Relaxed surfaces of RbSb2Ni12Zn9Cu (P4/mmm)

Miller indices refer to the conventional cell with roughly a = 3.8 Å, c = 24.6 Å. A slab's termination, or an adsorbate's site, needn't be the most stable one. Unless it was free, the lattice is the bulk crystal's, which may come from another functional.

A (112) slab (4 Cu, 48 Ni, 4 Rb, 8 Sb and 36 Zn atoms), relaxed in r2SCAN with the first 37 atoms held:
100
Lattice="5.3555 0 0 0 25.1244 0 0 0 26.0724" pbc="T T F"
Cu 0 11.421 11.244
Zn 2.678 11.421 11.244
Rb 0 23.983 11.244
Ni 1.339 6.449 11.53
Ni 4.017 6.449 11.53
Ni 1.339 19.54 11.645
Ni 4.017 19.54 11.645
Sb 2.678 1.404 11.8
Zn 0 14.524 11.921
Zn 2.678 14.528 11.922
Ni 1.339 9.587 12.214
Ni 4.017 9.587 12.214
Zn 0 4.589 12.494
Zn 2.678 4.624 12.502
Zn 0 17.646 12.602
Zn 2.678 17.681 12.61
Ni 1.339 12.683 12.89
Ni 4.017 12.683 12.89
Zn 0 7.742 13.182
Zn 2.678 7.747 13.183
Sb 0 20.867 13.305
Ni 1.339 2.73 13.459
Ni 4.017 2.73 13.459
Ni 1.339 15.821 13.575
Ni 4.017 15.821 13.575
Zn 0 10.85 13.86
Cu 2.678 10.85 13.86
Rb 2.678 23.412 13.86
Ni 1.339 5.878 14.146
Ni 4.017 5.878 14.146
Ni 1.339 18.969 14.261
Ni 4.017 18.969 14.261
Sb 0 0.833 14.416
Zn 0 13.957 14.538
Zn 2.678 13.953 14.537
Ni 1.339 9.016 14.831
Ni 4.017 9.016 14.831
Rb 2.678 24.625 7.9
Zn 0 8.923 7.954
Zn 2.678 8.959 7.962
Sb 0 21.816 8.138
Ni 1.441 3.87 8.445
Ni 3.915 3.87 8.445
Ni 1.321 16.845 8.563
Ni 4.035 16.845 8.563
Zn 0 11.981 8.707
Cu 2.678 11.983 8.708
Ni 1.342 7.164 8.948
Ni 4.013 7.164 8.948
Sb 0 1.991 9.107
Zn 2.678 14.92 9.131
Zn 0 14.919 9.155
Ni 1.31 20.075 9.175
Ni 4.045 20.075 9.175
Ni 1.329 10.144 9.586
Ni 4.026 10.144 9.586
Zn 0 5.295 9.769
Zn 2.678 5.319 9.843
Zn 0 18.243 10.001
Zn 2.678 18.212 9.974
Ni 1.34 13.249 10.292
Ni 4.016 13.249 10.292
Zn 0 8.329 10.605
Zn 2.678 8.33 10.607
Sb 2.678 21.511 10.594
Ni 1.352 3.318 10.829
Ni 4.004 3.318 10.829
Ni 1.337 16.332 10.921
Ni 4.018 16.332 10.921
Zn 2.678 4.021 15.067
Zn 0 4.087 15.08
Zn 2.678 17.047 15.17
Zn 0 17.083 15.163
Ni 1.342 12.186 15.549
Ni 4.013 12.186 15.549
Zn 0 7.097 15.857
Zn 2.678 7.111 15.854
Ni 1.302 2.221 16.047
Ni 4.054 2.221 16.047
Sb 2.678 20.193 16.063
Ni 1.337 15.237 16.194
Ni 4.019 15.237 16.194
Cu 0 10.298 16.422
Zn 2.678 10.291 16.419
Ni 1.37 5.246 16.718
Ni 3.985 5.246 16.718
Ni 1.316 18.249 16.789
Ni 4.04 18.249 16.789
Sb 2.678 0.488 17.081
Rb 0 22.703 17.24
Ni 1.334 8.493 17.268
Ni 4.022 8.493 17.268
Zn 0 13.509 17.306
Zn 2.678 13.522 17.328
Zn 0 3.522 17.706
Zn 2.678 3.47 17.71
Zn 0 16.477 17.807
Zn 2.678 16.521 17.794
Ni 1.344 11.601 17.9
Ni 4.012 11.601 17.9
